Relaxed structures: PtY on amorphous Al2O3

The learned potential PET-MAD made the oxide and the electrode by melting and quenching. DFT then relaxed the atoms toward forces of 0.1 eV/Å.

A periodic stack of oxide and electrode (Al58O87Pt25Y25), relaxed in r2SCAN:
195
Lattice="10.5 0 0 0 10.5 0 0 0 27.0603" pbc="T T T"
Al 2.674 5.915 0.194
O 6.052 3.358 0.265
O 6.103 5.827 0.445
O 3.413 4.2 0.527
O 8.862 4.593 0.532
Al 0.307 0.621 0.567
O 3.911 1.37 0.669
Al 5.664 1.704 0.66
O 1.641 9.968 0.831
Al 2.711 2.656 0.895
Al 3.431 10.135 0.872
O 0.919 5.848 1.027
Al 7.132 4.537 1.095
Al 5.573 7.477 1.076
Al 0.842 7.723 1.064
O 9.539 8.005 1.244
O 3.87 6.886 1.329
O 4.816 9.41 1.72
Al 10.002 5.156 1.816
O 10.19 1.263 2.139
O 6.117 1.329 2.332
O 7.862 9.677 2.363
O 2.287 2.571 2.609
O 6.504 7.456 2.579
O 1.685 7.867 2.63
Al 6.127 10.05 2.749
O 7.217 4.031 2.761
Al 8.32 7.846 2.756
O 8.868 6.076 2.859
Al 3.215 6.907 3.006
O 0.078 4.051 3.086
Al 8.996 0.312 3.166
Al 0.629 2.346 3.243
O 2.829 5.284 3.308
Al 6.602 2.565 3.628
Al 3.141 3.691 3.8
O 10.106 9.671 3.946
O 8.041 1.465 4.097
O 4.733 2.925 4.148
Al 0.847 8.399 4.088
Al 7.974 5.011 4.182
O 4.179 7.537 4.419
Al 6.133 7.557 4.361
O 5.893 9.468 4.403
O 8.024 7.973 4.505
Al 0.63 5.012 4.62
O 0.661 1.573 4.806
O 0.893 6.778 4.915
O 6.576 5.905 5.036
O 1.966 9.383 4.958
O 1.871 3.793 5.125
O 7.186 3.487 5.172
O 9.45 4.939 5.272
Al 3.288 8.504 5.684
Al 0.244 10.448 5.67
Al 4.822 2.5 5.889
O 6.144 1.298 6.026
Al 7.935 1.957 6.051
Al 8.536 8.328 6.132
Al 5.896 10.059 6.09
Al 1.568 2.357 6.245
O 10.28 8.711 6.321
O 9.203 0.733 6.426
O 3.307 1.833 6.408
Al 6.526 4.706 6.487
O 4.215 9.734 6.56
Al 0.836 7.287 6.71
O 4.929 3.991 6.777
O 7.089 9.064 6.864
O 1.289 0.53 7.023
Al 9.196 5.285 7.069
O 8.484 6.909 7.127
O 2.504 7.716 7.081
Al 3.039 0.375 7.458
O 0.375 5.806 7.486
O 0.874 3.027 7.722
Pt 7.953 3.603 8.234
Y 10.095 1.386 8.444
Y 7.325 7.779 8.817
Y 4.708 3.771 8.99
Y 3.251 7.952 9.235
Y 0.647 4.585 9.362
Pt 6.537 1.746 9.472
Pt 3.183 0.473 9.796
Pt 9.824 8.596 9.916
Pt 5.587 9.75 9.993
Pt 5.434 6.219 10.138
Pt 2.482 2.865 10.922
Pt 1.284 7.041 11.016
Y 8.166 0.057 11.072
Y 7.838 3.583 11.305
Pt 10.39 2.18 11.381
Y 1.21 10.055 11.553
Y 4.87 1.523 11.921
Y 3.399 5.354 11.932
Y 8.991 7.1 12.304
Y 5.357 8.427 12.389
Pt 6.409 5.791 12.621
Pt 10.091 4.413 13.047
Pt 2.599 7.771 13.346
Pt 7.87 9.663 13.574
Pt 3.413 10.425 13.633
Pt 6.835 1.853 13.862
Pt 4.962 3.832 13.918
Pt 0.079 8.982 13.89
Y 2.292 2.676 14.04
Y 9.543 1.475 14.085
Y 7.847 4.575 14.926
Pt 6.966 7.365 14.88
Y 0.728 6.158 15.041
Y 4.266 6.425 15.194
Y 5.659 9.931 15.527
Y 2.056 9.594 15.943
Y 8.963 9.078 16.146
Pt 2.559 4.302 16.331
Y 5.093 2.866 16.536
Pt 7.672 1.373 16.607
Pt 0.041 0.875 16.839
Pt 9.236 5.866 17.114
Pt 4.222 8.274 17.336
Pt 0.514 7.78 17.529
Y 0 3.416 17.796
Pt 7.286 4.047 17.789
Y 6.679 6.827 17.818
Y 2.622 6.111 18.456
Al 10.377 9.949 18.807
Y 7.953 1.648 19.586
Al 5.662 4.186 19.592
O 9.923 2.868 19.901
O 3.284 7.817 19.9
O 8.896 10.142 19.911
O 6.481 7.126 20.034
O 1.676 5.162 20.28
O 0.648 9.386 20.312
O 4.401 5.329 20.427
O 6.006 2.729 20.533
Al 4.808 7.26 20.62
O 9.39 7.138 20.895
Al 2.128 8.705 20.87
Al 0.354 6.119 21.012
Al 9.496 9.011 21.195
Al 3.032 4.511 21.419
Al 7.626 7.02 21.396
Al 0.181 3.1 21.474
O 1.987 2.992 21.776
O 1.443 7.336 21.776
O 4.91 8.445 21.884
O 7.01 0.807 22.004
O 7.872 8.635 22.12
Al 5.667 2.194 22.188
O 10.385 4.806 22.193
O 2.464 9.838 22.236
O 7.096 5.779 22.443
O 9.778 2.051 22.542
O 4.329 3.507 22.552
O 4.36 0.982 22.818
O 10.207 9.378 22.851
O 2.95 5.494 22.983
Al 4.151 9.542 22.982
Al 7.022 9.826 23.037
Al 8.209 1.691 23.072
Al 3.051 2.212 23.058
O 7.008 2.966 23.248
Al 2.144 6.978 23.325
Al 1.125 10.333 23.31
Al 7.037 4.673 23.738
O 1.607 1.382 23.938
Al 10.211 5.191 23.891
O 0.511 6.768 24.122
O 3.184 8.19 24.067
O 8.068 0.31 24.229
Al 3.948 4.625 24.177
O 5.659 9.536 24.154
Al 10.193 8.378 24.362
O 8.594 4.939 24.626
O 3.049 3.166 24.697
O 5.628 4.633 24.834
O 1.047 9.456 24.92
O 0.367 4.04 25.141
Al 1.457 2.631 25.208
O 8.911 8.117 25.423
Al 2.508 8.716 25.597
O 3.619 5.688 25.72
Al 8.13 0.836 25.899
O 8.785 2.369 25.928
Al 5.662 9.593 25.905
Al 9.245 3.972 25.968
O 3.915 9.534 26.305
O 6.43 0.628 26.507
Al 4.991 4.732 26.563
O 1.898 7.541 26.713
O 1.296 2.058 26.926
O 9.262 10.397 26.928
O 6.641 8.484 26.953
Al 8.521 8.697 26.974

A periodic stack of oxide and electrode (Al58O87Pt25Y25), relaxed in r2SCAN:
195
Lattice="10.5 0 0 0 10.5 0 0 0 27.2104" pbc="T T T"
O 4.706 2.263 0.048
O 10.395 7.258 0.047
O 4.127 5.212 0.122
O 6.063 10.262 0.145
O 6.902 3.818 0.184
Al 5.987 8.569 0.288
O 0.643 1.52 0.55
Al 5.237 3.897 0.534
O 7.723 8.059 0.62
Al 0.761 3.301 0.765
Al 5.899 1.195 1.021
Al 2.568 5.176 1.004
O 4.588 8.158 1.221
O 0.753 9.384 1.161
Al 8.06 3.362 1.379
O 7.622 1.589 1.625
O 9.789 3.76 1.619
O 2.347 3.527 1.661
Al 0.491 7.69 1.837
Al 1.056 0.426 1.937
O 1.864 6.497 1.904
O 4.929 3.974 2.316
Al 7.887 7.604 2.339
O 4.97 1.353 2.537
O 9.43 6.758 2.523
O 2.544 0.93 2.692
O 7.721 4.474 2.709
O 6.335 6.79 2.698
Al 8.403 0.469 2.787
Al 3.534 2.693 2.753
Al 4.726 7.615 2.837
O 10.18 0.535 3.003
Al 6.119 5.037 3.145
O 7.868 9.247 3.119
Al 9.476 4.997 3.184
Al 3.995 0.19 3.417
O 0.732 4.928 3.722
O 3.802 6.376 3.682
Al 1.945 6.351 3.765
O 1.028 7.919 3.797
O 4.563 9.069 3.897
O 8.27 1.17 4.382
O 3.036 3.231 4.44
Al 10.219 0.75 4.797
O 8.827 4.724 4.941
O 5.923 5.199 4.86
O 3.972 0.881 5.008
Al 1.426 3.899 5.024
Al 7.913 8.977 4.958
O 0.188 2.45 5.081
O 7.764 7.318 5.239
Al 0.5 8.666 5.337
O 9.492 9.622 5.342
O 1.288 10.325 5.44
O 2.325 5.774 5.491
Al 4.264 5.794 5.505
Al 7.164 1.243 5.7
Al 7.462 5.675 5.668
Al 4.969 9.066 5.694
O 6.593 9.967 5.719
Al 4.103 2.657 5.895
O 5.889 2.402 5.976
Al 9.523 3.483 6.016
Al 2.77 0.376 6.198
O 4.817 7.366 6.223
O 4.169 4.337 6.62
O 0.496 4.373 6.585
O 0.385 7.518 6.646
O 8.301 2.353 6.696
O 3.803 9.65 6.935
Al 1.299 5.984 6.993
O 3.006 1.849 7.143
O 7.353 4.9 7.262
Al 6.79 3.17 7.411
Y 4.299 7.986 8.447
Y 3.858 4.298 8.821
Y 10.195 7.864 8.875
Y 3.457 0.849 9.232
Pt 2.097 6.376 9.219
Y 7.211 5.368 9.518
Y 7.296 0.188 9.643
Pt 5.971 2.631 9.567
Pt 10.167 10.338 9.969
Y 0.542 4.273 10.055
Pt 7.195 7.951 10.31
Pt 2.103 9.023 10.367
Pt 4.506 6.525 10.784
Pt 4.893 9.451 10.78
Pt 2.861 2.874 11.055
Pt 9.23 5.909 11.469
Pt 5.555 4.089 11.701
Pt 1.436 6.741 11.844
Pt 8.325 0.706 12.082
Y 0.939 1.071 12.073
Y 9.484 8.655 12.225
Y 5.239 1.354 12.583
Y 8.303 3.376 12.629
Pt 0.657 3.908 12.786
Y 6.704 6.446 12.873
Y 3.349 5.001 13.174
Y 3.032 8.805 13.168
Pt 6.289 9.184 13.159
Pt 2.845 1.153 14.261
Pt 6.141 4.025 14.422
Y 0.127 6.246 14.397
Pt 0.498 9.77 14.544
Y 8.124 0.137 14.833
Pt 8.25 7.753 14.914
Y 0.405 2.382 15.18
Pt 5.223 0.309 15.654
Y 5.466 8.119 15.713
Pt 2.256 7.589 15.792
Pt 4.207 5.685 15.908
Pt 7.825 2.644 16.114
Y 4.341 2.918 16.212
Y 7.495 5.412 16.52
Y 2.481 10.255 16.639
Y 9.98 8.335 17.065
Pt 9.735 0.595 17.193
Pt 1.789 2.467 17.516
Y 2.017 5.304 17.756
Y 6.768 0.482 17.936
Y 9.628 3.18 18.254
Pt 9.739 5.918 18.35
O 3.987 7.726 19.918
O 5.701 10.352 19.993
O 2.377 5.096 20.085
O 9.083 3.008 20.367
Al 2.806 6.715 20.629
O 1.217 7.554 20.644
Al 4.441 9.22 20.629
Al 9.073 6.658 20.68
O 2.813 10.151 20.703
O 1.081 2.332 20.797
O 6.288 2.675 20.788
Al 7.7 3.804 20.941
O 7.592 5.588 20.923
Al 1.297 9.236 21.044
O 0.032 10.475 21.043
Al 6.502 0.918 21.131
O 3.498 2.581 21.146
Al 2.081 3.756 21.149
O 8.554 8.26 21.131
Al 9.919 1.742 21.281
O 8.211 0.752 21.355
Al 2.38 1.223 21.359
Al 4.927 3.366 21.704
O 4.97 5.08 21.69
Al 9.029 9.74 21.757
Al 6.507 5.556 22.319
O 9.921 6.294 22.401
O 2.777 6.692 22.438
O 4.729 8.794 22.351
O 5.725 0.737 22.678
Al 1.037 7.083 22.735
O 7.444 3.959 22.769
O 1.119 8.849 22.784
O 1.852 0.918 23.034
O 10.01 2.448 22.971
O 2.011 3.842 22.984
Al 4.209 7.25 23.319
O 4.881 3.213 23.538
O 6.086 6.804 23.456
O 9.36 10.036 23.497
Al 5.102 9.855 23.78
Al 1.187 2.363 23.928
Al 8.635 3.142 23.866
Al 0.656 10.195 23.864
Al 5.873 1.853 24.051
Al 3.397 4.073 24.127
Al 9.552 6.001 24.155
O 7.614 1.734 24.534
O 0.724 6.497 24.519
O 6.797 9.415 24.479
O 3.92 5.725 24.588
O 3.956 8.608 24.636
Al 8.251 0.006 24.795
O 9.245 4.444 24.796
Al 6.862 7.661 24.754
O 4.767 0.782 24.909
O 0.393 1.18 25.052
O 8.543 7.267 25.103
O 2.682 2.782 25.183
O 1.03 9.25 25.362
Al 2.691 8.987 25.855
Al 3.609 1.48 26.046
Al 4.215 6.522 26.141
O 5.779 7.373 26.141
Al 1.063 6.432 26.231
O 9.166 9.945 26.258
Al 0.547 0.134 26.509
O 2.632 7.29 26.478
O 2.684 0.102 26.6
Al 9.053 8.187 26.625
O 1.282 4.813 26.999

A periodic stack of oxide and electrode (Al58O87Pt25Y25), relaxed in r2SCAN:
195
Lattice="10.5 0 0 0 10.5 0 0 0 26.6793" pbc="T T T"
O 8.222 10.047 0.076
Al 3.933 1.593 0.259
O 4.841 3.11 0.329
O 5.876 7.859 0.46
O 5.261 0.264 0.579
Al 9.501 5.628 0.588
Al 2.236 5.861 0.599
Al 4.604 9.118 0.707
O 8.908 3.932 0.836
Al 10.039 10.029 0.77
Al 6.451 3.547 0.903
Al 6.978 0.38 1.024
O 10.163 1.242 1.105
O 7.369 2.066 1.074
O 8.4 6.776 1.13
O 1.399 9.856 1.139
O 0.589 5.518 1.285
O 2.533 7.466 1.337
Al 1.51 1.13 1.57
Al 6.789 6.771 1.622
O 5.967 5.15 1.757
Al 9.155 2.458 1.948
O 3.245 1.679 2.104
O 2.786 4.898 2.177
O 9.651 9.109 2.209
O 4.188 9.252 2.449
O 0.36 3.056 2.713
Al 4.433 5.114 2.743
O 6.955 10.045 2.654
Al 1.113 4.645 2.79
Al 3.089 7.932 2.905
Al 8.218 8.873 3.206
O 7.041 7.5 3.257
O 1.083 0.578 3.36
O 8.359 2.01 3.425
O 4.348 6.756 3.443
Al 0.347 9.497 3.487
Al 5.361 10.046 3.542
Al 3.889 2.345 3.653
O 4.777 3.898 3.94
O 1.654 8.294 3.891
O 5.302 1.237 4.028
Al 0.843 2.111 4.184
O 0.813 5.154 4.444
Al 5.756 7.278 4.496
Al 7.159 1.654 4.605
O 2.428 2.914 4.582
O 9.388 9.131 4.561
O 5.34 8.937 4.905
O 10.403 1.897 5.541
O 6.853 3.111 5.523
O 6.05 5.985 5.567
Al 1.492 7.676 5.561
Al 5.505 4.298 5.71
Al 2.388 4.5 5.809
O 7.432 0.449 5.882
Al 10.316 5.388 5.941
O 2.508 6.348 6.071
O 10.367 7.167 6.051
Al 9.215 8.54 6.23
O 8.682 5.126 6.456
O 3.954 4.126 6.583
O 7.631 7.918 6.567
O 1.751 9.029 6.628
O 0.886 4.179 6.832
Al 7.875 3.627 6.896
Al 0.264 2.486 7.092
Y 5.936 9.423 7.104
Al 7.196 6.265 7.319
Al 8.331 0.738 7.439
O 9.624 9.887 7.356
O 6.474 4.481 7.499
O 9.008 2.463 7.603
Al 0.925 10.011 7.935
O 1.214 1.317 7.981
Y 2.909 7.584 8.06
Y 4.709 4.519 8.757
Pt 6.585 0.761 9.112
Pt 5.63 7.324 9.107
Pt 3.972 9.774 9.319
Pt 7.98 6.173 9.949
Y 8.487 8.952 9.899
Y 2.284 1.559 10.01
Pt 1.264 8.717 10.005
Y 0.391 5.856 10.419
Pt 5.18 2.532 10.744
Y 8.392 2.256 10.812
Pt 10.343 0.304 10.98
Pt 3.141 4.489 11.123
Y 3.641 7.43 11.35
Y 5.511 10.362 11.537
Pt 0.814 3.132 11.931
Pt 6.515 7.819 11.904
Y 6.055 4.923 12.017
Pt 8.988 4.723 12.171
Pt 2.665 10.174 12.165
Pt 1.105 7.791 12.579
Pt 8.124 10.463 12.751
Y 8.955 7.434 13.284
Y 3.635 2.068 13.627
Y 0.294 0.69 13.69
Y 1.971 5.179 13.696
Pt 4.844 6.836 13.96
Pt 9.897 3.318 14.338
Pt 7.421 5.127 14.455
Y 7.247 2.302 14.637
Y 6.367 9.222 14.599
Y 3.036 8.887 14.748
Pt 4.76 4.319 14.867
Pt 0.796 7.192 15.227
Pt 8.718 0.149 15.71
Pt 2.135 0.729 16.144
Pt 2.2 3.548 16.099
Y 9.488 5.349 16.234
Pt 5.027 0.609 16.251
Pt 8.353 8.039 16.439
Y 6.049 6.429 16.587
Y 10.416 2.083 17.005
Y 0.389 9.087 17.055
Y 2.457 6.043 17.318
Y 4.654 3.149 17.374
Pt 4.458 8.439 17.389
Y 7.054 10.119 17.972
O 9.244 5.6 18.508
Y 3.248 10.478 18.606
Al 9.027 7.36 18.67
O 0.195 8.088 19.131
O 10.268 2.713 19.158
O 1.316 5.222 19.288
Al 10.184 4.477 19.426
O 4.345 3.819 19.613
Al 5.011 5.568 19.612
O 8.487 0.639 20.138
O 8.171 8.097 20.099
O 2.741 1.135 20.518
Al 9.258 2.204 20.531
O 6.502 5.832 20.627
Al 3.427 2.769 20.674
O 8.951 4.036 20.74
Al 2.208 5.464 20.744
Al 0.993 8.253 20.661
O 3.762 6.305 20.811
Al 8.745 9.6 20.932
O 2.618 8.975 21.06
Al 7.082 7.456 21.434
O 2.281 3.896 21.518
Al 7.599 4.809 21.612
O 1.263 6.737 21.577
O 10.418 9.367 21.572
Al 2.811 0.071 21.926
Al 3.826 7.791 21.859
O 5.524 8.182 21.864
O 4.196 2.493 22.213
O 7.651 9.227 22.24
O 9.688 2.009 22.295
O 8.027 6.316 22.539
O 6.973 3.575 22.617
O 4.319 10.262 22.745
Al 6.078 9.765 22.865
Al 5.674 2.588 23.162
Al 3.077 3.713 23.204
O 10.351 5.027 23.301
Al 1.089 6.305 23.317
Al 0.181 9.447 23.339
O 6.715 1.058 23.352
Al 10.449 3.268 23.418
Al 8.481 1.369 23.53
O 1.693 10.483 23.505
O 2.623 5.431 23.612
O 3.321 7.949 23.617
O 10.434 7.66 23.7
O 1.627 2.768 23.908
Al 9.043 6.458 24.001
O 9.289 10.323 24.075
O 4.576 3.567 24.256
Al 3.953 9.619 24.454
O 9.136 2.694 24.615
O 5.712 9.137 24.558
Al 3.372 6.535 24.841
Al 2.12 1.338 24.855
O 5.221 6.283 24.89
O 7.964 7.691 24.921
O 3.799 0.858 25.089
Al 6.232 7.632 25.318
Al 8.827 9.151 25.368
O 9.236 5.441 25.501
Al 8.472 3.86 25.739
Al 4.994 4.513 25.655
O 1.756 6.91 25.717
O 6.777 4.206 25.937
O 10.471 8.973 26.048
O 3.413 8.965 26.082
O 3.505 5.277 26.24
O 2.082 1.713 26.596
Al 1.719 8.489 26.66
